Relaxed structures: Fm-3m CaS(100) on Fd-3m Ge(100)

5 cells of CaS(100) on 5 of Ge(100), with [03-1] along [01-3]; the film is strained by −0.5% and −0.5% in the plane and +0.4% along its normal. The learned potential PET-MAD placed the film on the substrate, for up to three pairs of terminations. DFT then relaxed up to 6 Å on each side of the interface, with the rest of the substrate held and the rest of the film rigid, and the same atoms of each slab alone.

The interface (35 Ca, 80 Ge, 10 H and 35 S atoms), relaxed in r2SCAN+rVV10:
160
Lattice="4.0008 8.0016 0 -8.0016 4.0008 0 0 0 56" pbc="T T F"
H -2.807 2.016 7.059
H -1.188 2.007 7.064
H -6.807 6.016 7.059
H -5.189 6.008 7.064
H -2.807 6.016 7.059
H -1.188 6.008 7.064
H 1.194 6.016 7.059
H 2.812 6.008 7.064
H -2.807 10.017 7.059
H -1.188 10.009 7.064
Ge -3.996 2.009 8.003
Ge 0.005 2.009 8.003
Ge -3.996 6.01 8.003
Ge 0.005 6.01 8.003
Ge -3.996 10.011 8.003
Ge 0.003 0.008 9.381
Ge -3.997 4.009 9.381
Ge 0.003 4.009 9.381
Ge -3.997 8.01 9.381
Ge 0.003 8.01 9.381
Ge -5.998 4.005 10.79
Ge -1.997 4.005 10.79
Ge 2.004 4.005 10.79
Ge -1.997 8.006 10.79
Ge 2.004 8.006 10.79
Ge -1.999 2.005 12.211
Ge -6 6.005 12.211
Ge -1.999 6.005 12.211
Ge 2.001 6.005 12.211
Ge -2 10.006 12.211
Ge -4.001 2 13.627
Ge 0 2 13.627
Ge -4.001 6.001 13.627
Ge 0 6.001 13.627
Ge -4.001 10.002 13.627
Ge 0 0 15.042
Ge -4.001 4.001 15.042
Ge 0 4.001 15.042
Ge -4.001 8.002 15.042
Ge 0 8.002 15.042
Ge -6.001 4.001 16.456
Ge -2 4.001 16.456
Ge 2 4.001 16.456
Ge -2 8.002 16.456
Ge 2 8.002 16.456
Ge -2 2 17.871
Ge -6.001 6.001 17.871
Ge -2 6.001 17.871
Ge 2 6.001 17.871
Ge -2 10.002 17.871
Ge -4.001 2 19.285
Ge 0 2 19.285
Ge -4.001 6.001 19.285
Ge 0 6.001 19.285
Ge -4.001 10.002 19.285
Ge 0 0 20.7
Ge -4.001 4.001 20.7
Ge 0 4.001 20.7
Ge -4.001 8.002 20.7
Ge 0 8.002 20.7
Ge -6.001 4.001 22.114
Ge -2 4.001 22.114
Ge 2 4.001 22.114
Ge -2 8.002 22.114
Ge 2 8.002 22.114
Ge -2 2 23.529
Ge -6.001 6.001 23.529
Ge -2 6.001 23.529
Ge 2 6.001 23.529
Ge -2 10.002 23.529
Ge -0.001 5.917 24.924
Ge -0.014 9.943 24.922
Ge -3.996 10.087 24.927
Ge 0.026 1.989 24.983
Ge -4.005 6.065 24.958
Ge -4.007 3.982 26.261
Ge -0.005 7.898 26.297
Ge 0.024 3.97 26.425
Ge -3.981 8.143 26.369
Ge -7.968 4.012 26.453
Ge -2.062 3.964 27.701
Ge 1.943 8.002 27.747
Ge -1.962 7.958 27.788
Ge -5.908 3.923 27.924
Ge 2.01 4.163 27.909
Ge -4.933 6.059 28.611
Ge -2.383 1.999 29.111
Ge -2.509 5.934 29.097
Ge -0.915 9.879 29.066
Ge 2.63 6.178 29.26
S 1.233 6.437 31.535
S -1.184 9.681 31.504
Ca 0.825 3.613 31.815
Ca -4.688 4.527 31.811
Ca -1.616 6.789 31.791
Ca -3.943 10.072 31.841
Ca -2.246 1.28 31.886
S -7.487 4.843 31.86
S -4.41 7.301 31.904
S -1.928 4.041 32.016
Ca 1.263 6.444 34.645
S -1.517 6.902 34.641
S -2.369 1.226 34.681
S 0.863 3.677 34.678
Ca -1.937 4.066 34.704
S -4.742 4.438 34.667
Ca -7.529 4.871 34.652
Ca -4.349 7.258 34.664
Ca -1.142 9.673 34.69
S -3.935 10.067 34.661
Ca -2.342 1.262 37.508
Ca 0.859 3.663 37.508
S -1.942 4.063 37.508
Ca -4.742 4.463 37.508
S -7.543 4.863 37.508
S 1.259 6.463 37.508
Ca -1.542 6.863 37.508
S -4.342 7.263 37.508
S -1.142 9.664 37.508
Ca -3.942 10.064 37.508
S -2.342 1.262 40.362
S 0.859 3.663 40.362
Ca -1.942 4.063 40.362
S -4.742 4.463 40.362
Ca -7.543 4.863 40.362
Ca 1.259 6.463 40.362
S -1.542 6.863 40.362
Ca -4.342 7.263 40.362
Ca -1.142 9.664 40.362
S -3.942 10.064 40.362
Ca -2.342 1.262 43.216
Ca 0.859 3.663 43.216
S -1.942 4.063 43.216
Ca -4.742 4.463 43.216
S -7.543 4.863 43.216
S 1.259 6.463 43.216
Ca -1.542 6.863 43.216
S -4.342 7.263 43.216
S -1.142 9.664 43.216
Ca -3.942 10.064 43.216
S -2.34 1.262 46.042
S 0.861 3.662 46.042
S -4.74 4.462 46.042
S -1.539 6.863 46.042
S -3.94 10.063 46.042
Ca -1.938 4.062 46.077
Ca -7.539 4.862 46.077
Ca 1.263 6.462 46.077
Ca -4.338 7.262 46.077
Ca -1.138 9.663 46.077
Ca -2.336 1.26 48.84
Ca 0.865 3.66 48.84
Ca -4.737 4.46 48.84
Ca -1.536 6.861 48.84
Ca -3.936 10.061 48.84
S -1.936 4.061 48.923
S -7.537 4.862 48.923
S 1.265 6.462 48.923
S -4.337 7.262 48.923
S -1.136 9.663 48.923

The strained slab of Fm-3m CaS(100) alone (35 Ca and 35 S atoms), relaxed in r2SCAN+rVV10:
70
Lattice="4.0008 8.0016 0 -8.0016 4.0008 0 0 0 30.24" pbc="T T F"
S 0.437 0.902 6.558
S -1.963 4.103 6.558
S 1.237 6.504 6.558
S -4.364 7.304 6.558
S -1.163 9.704 6.558
Ca -2.363 1.302 6.652
Ca 0.837 3.703 6.652
Ca -4.764 4.503 6.652
Ca -1.563 6.904 6.652
Ca -3.964 10.104 6.652
Ca 0.436 0.903 9.412
S -2.365 1.303 9.434
S 0.836 3.704 9.434
Ca -1.964 4.104 9.412
S -4.765 4.504 9.434
Ca 1.236 6.504 9.412
S -1.564 6.904 9.434
Ca -4.365 7.304 9.412
Ca -1.164 9.705 9.412
S -3.965 10.105 9.434
S 0.434 0.904 12.266
Ca -2.366 1.304 12.266
Ca 0.835 3.705 12.266
S -1.966 4.105 12.266
Ca -4.767 4.505 12.266
S 1.235 6.505 12.266
Ca -1.566 6.905 12.266
S -4.367 7.306 12.266
S -1.166 9.706 12.266
Ca -3.966 10.106 12.266
Ca 0.434 0.904 15.12
S -2.366 1.304 15.12
S 0.835 3.705 15.12
Ca -1.966 4.105 15.12
S -4.767 4.505 15.12
Ca 1.235 6.505 15.12
S -1.566 6.905 15.12
Ca -4.367 7.306 15.12
Ca -1.166 9.706 15.12
S -3.966 10.106 15.12
S 0.434 0.904 17.974
Ca -2.366 1.304 17.974
Ca 0.835 3.705 17.974
S -1.966 4.105 17.974
Ca -4.767 4.505 17.974
S 1.235 6.505 17.974
Ca -1.566 6.905 17.974
S -4.367 7.306 17.974
S -1.166 9.706 17.974
Ca -3.966 10.106 17.974
Ca 0.438 0.903 20.835
S -2.364 1.304 20.8
S 0.837 3.704 20.8
Ca -1.962 4.104 20.835
S -4.764 4.504 20.8
Ca 1.239 6.504 20.835
S -1.564 6.905 20.8
Ca -4.363 7.304 20.835
Ca -1.162 9.705 20.835
S -3.964 10.105 20.8
Ca -2.36 1.302 23.598
Ca 0.84 3.702 23.598
Ca -4.761 4.502 23.598
Ca -1.56 6.903 23.598
Ca -3.961 10.103 23.598
S 0.44 0.903 23.68
S -1.96 4.104 23.68
S 1.24 6.504 23.68
S -4.361 7.304 23.68
S -1.16 9.705 23.68
